Relaxed structures: In0.9375Ga0.0625As/In0.6875Al0.3125As on InP(001)

Each layer is strained to the substrate's lattice, and an alloy is one quasirandom cell.

A superlattice of the two layers (Al6As48GaIn41), relaxed in r2SCAN:
96
Lattice="8.3226 0 0 0 8.3226 0 0 0 36.812" pbc="T T T"
In 0.013 0.009 0.832
In 4.149 0.008 0.842
In 0.012 4.149 0.771
In 4.15 4.148 0.824
As 2.078 0.02 2.417
As 6.245 0.006 2.381
As 2.066 4.14 2.388
As 6.256 4.153 2.354
In 6.246 2.086 3.944
In 2.078 6.234 3.941
In 6.246 6.234 3.924
In 2.076 2.087 4.007
As 4.19 2.083 5.546
As 4.169 6.238 5.492
As 8.317 6.24 5.499
As 8.294 2.081 5.553
In 4.19 4.185 7.089
In 8.294 4.185 7.091
In 4.19 8.298 7.089
In 8.295 8.298 7.092
As 2.08 0 8.613
As 2.081 4.161 8.606
As 6.242 4.262 8.708
As 6.243 8.222 8.715
In 2.077 2.085 10.168
In 6.246 2.085 10.167
In 2.077 6.237 10.167
Ga 6.244 6.238 10.171
As 4.26 6.234 11.618
As 8.223 6.226 11.633
As 0 2.097 11.733
As 4.162 2.088 11.717
In 4.184 4.189 13.247
In 4.185 8.295 13.22
In 8.3 8.295 13.228
In 8.298 4.189 13.286
As 2.1 4.188 14.816
As 2.085 8.294 14.757
As 6.239 8.317 14.809
As 6.22 4.168 14.869
In 2.104 2.054 16.33
In 6.219 2.054 16.394
In 2.104 6.269 16.389
In 6.218 6.269 16.41
As 0.02 2.064 17.891
As 0.007 6.259 17.925
As 4.141 1.968 17.977
As 4.153 6.354 18.01
In 0.012 4.151 19.438
In 4.15 4.151 19.425
In 0.011 0.011 19.501
Al 4.152 0.011 19.458
As 6.121 0.021 20.924
As 2.203 0.009 20.955
As 6.239 4.141 20.965
As 2.085 4.156 20.999
In 6.202 2.08 22.546
In 2.126 6.246 22.541
In 6.204 6.244 22.481
In 2.123 2.08 22.559
As 8.301 6.254 24.013
As 8.319 2.073 24.065
As 4.193 6.139 24.135
As 4.167 2.185 24.187
Al 4.183 4.184 25.611
In 8.295 4.185 25.607
In 4.187 8.304 25.599
In 8.292 8.304 25.603
As 2.188 4.267 27.037
As 6.127 4.164 27.134
As 2.081 8.222 27.11
As 6.237 0.002 27.208
In 2.121 2.094 28.512
Al 6.205 2.089 28.516
Al 2.116 6.235 28.509
Al 6.208 6.237 28.512
As 0.001 6.215 29.787
As 8.222 2.107 29.884
As 4.163 6.334 29.916
As 4.267 1.989 30.014
In 4.182 4.187 31.438
In 8.3 4.189 31.435
Al 4.182 8.298 31.42
In 8.303 8.295 31.382
As 2.172 8.316 32.835
As 6.149 8.291 32.885
As 2.078 4.163 32.962
As 6.243 4.183 33.016
In 2.099 2.043 34.468
In 6.225 2.041 34.486
In 2.1 6.274 34.48
In 6.225 6.275 34.546
As 0.007 2.05 36.026
As 4.155 2.07 36.065
As 4.141 6.248 36.097
As 0.021 6.269 36.057
